Relaxed structures: Fm-3m Rb2TeCl6(111) on P63/mmc MoTe2(0001)

1 cell of Rb2TeCl6(111) on 4 of MoTe2(0001), with [01-1] along [11-20]; the film is strained by −1.1% and −1.1% in the plane and +0.6% along its normal. The learned potential PET-MAD placed the film on the substrate, for up to three pairs of terminations. DFT then relaxed up to 6 Å on each side of the interface, with the rest of the substrate held and the rest of the film rigid, and the same atoms of each slab alone.

The interface (24 Cl, 16 Mo, 8 Rb and 36 Te atoms), relaxed in r2SCAN+rVV10:
84
Lattice="7.0916 0 0 -3.5458 6.1415 0 0 0 64" pbc="T T F"
Te 1.768 1.024 7.609
Te 5.314 1.024 7.609
Te -0.005 4.094 7.609
Te 3.541 4.094 7.609
Mo -0.007 2.048 9.398
Mo 3.539 2.048 9.398
Mo -1.78 5.119 9.398
Mo 1.766 5.119 9.398
Te 1.767 1.024 11.192
Te 5.313 1.024 11.192
Te -0.006 4.094 11.192
Te 3.54 4.094 11.192
Te 0 2.047 14.67
Te 3.546 2.047 14.67
Te -1.773 5.118 14.67
Te 1.773 5.118 14.67
Mo 1.773 1.024 16.465
Mo 5.319 1.024 16.465
Mo 0 4.094 16.465
Mo 3.546 4.094 16.465
Te 0 2.047 18.261
Te 3.546 2.047 18.261
Te -1.773 5.118 18.261
Te 1.773 5.118 18.261
Te 1.773 1.024 21.79
Te 5.319 1.024 21.79
Te 0 4.094 21.79
Te 3.546 4.094 21.79
Mo 0 2.047 23.585
Mo 3.546 2.047 23.585
Mo -1.773 5.118 23.585
Mo 1.773 5.118 23.585
Te 1.773 1.024 25.381
Te 5.319 1.024 25.381
Te 0 4.094 25.381
Te 3.546 4.094 25.381
Te 0.025 2.058 28.859
Te 3.57 2.054 28.857
Te -1.745 5.131 28.857
Te 1.793 5.131 28.857
Mo 3.571 4.105 30.638
Mo 1.794 1.037 30.655
Mo 5.347 1.037 30.654
Mo 0.025 4.101 30.655
Te 3.572 2.065 32.438
Te -1.753 5.126 32.437
Te 1.804 5.126 32.438
Te 0.026 2.059 32.453
Cl 5.43 1.073 35.746
Cl 1.786 1.087 35.758
Cl 0.05 4.065 35.755
Rb 3.609 4.127 35.929
Te 3.609 0.03 37.169
Rb 0.067 2.076 38.712
Cl 3.629 2.084 38.681
Cl 1.839 5.135 38.677
Cl -1.718 5.157 38.685
Cl 0.022 0.008 41.622
Rb 3.615 0.036 41.612
Cl 1.886 3.079 41.622
Cl -1.702 3.166 41.63
Te 0.071 2.082 43.093
Cl 1.842 1.005 44.565
Cl 5.343 1.085 44.558
Rb 3.614 4.13 44.577
Cl 0.114 4.154 44.566
Rb 0.069 2.083 47.506
Cl 3.568 2.055 47.516
Cl -1.659 5.126 47.516
Cl 1.844 5.213 47.524
Te 3.617 4.129 48.987
Rb 3.614 0.036 50.471
Cl 0.114 0.059 50.46
Cl -1.704 3.052 50.459
Cl 1.797 3.132 50.452
Cl 5.415 1.024 53.425
Cl 1.869 1.105 53.427
Cl 0.023 4.134 53.425
Rb 3.615 4.133 53.364
Te 3.618 0.042 54.961
Rb 0.069 2.088 56.133
Cl 3.666 2.139 56.384
Cl 1.854 5.088 56.393
Cl -1.773 5.181 56.377

The strained slab of Fm-3m Rb2TeCl6(111) alone (24 Cl, 8 Rb and 4 Te atoms), relaxed in r2SCAN+rVV10:
36
Lattice="7.0916 0 0 -3.5458 6.1415 0 0 0 34.56" pbc="T T F"
Cl 0.041 4.103 6.922
Cl 1.846 1.149 6.952
Cl 5.477 1.064 6.95
Rb 3.632 4.146 7.194
Te 3.637 0.046 8.364
Cl 3.678 2.086 9.906
Cl 1.836 5.116 9.899
Cl -1.709 5.197 9.895
Rb 0.086 2.095 9.96
Cl 0.035 0.018 12.867
Rb 3.628 0.046 12.857
Cl 1.9 3.088 12.867
Cl -1.689 3.175 12.876
Te 0.084 2.091 14.338
Cl 1.855 1.015 15.811
Cl 5.356 1.095 15.803
Rb 3.627 4.14 15.822
Cl 0.127 4.163 15.811
Rb 0.082 2.093 18.751
Cl 3.581 2.065 18.761
Cl -1.646 5.136 18.761
Cl 1.857 5.222 18.77
Te 3.63 4.139 20.232
Rb 3.627 0.045 21.716
Cl 0.127 0.069 21.705
Cl -1.691 3.062 21.705
Cl 1.81 3.142 21.697
Rb 3.628 4.142 24.609
Cl 5.428 1.033 24.67
Cl 1.882 1.115 24.672
Cl 0.037 4.144 24.67
Te 3.631 0.052 26.206
Rb 0.082 2.098 27.378
Cl 3.679 2.149 27.629
Cl 1.867 5.098 27.638
Cl -1.76 5.191 27.622
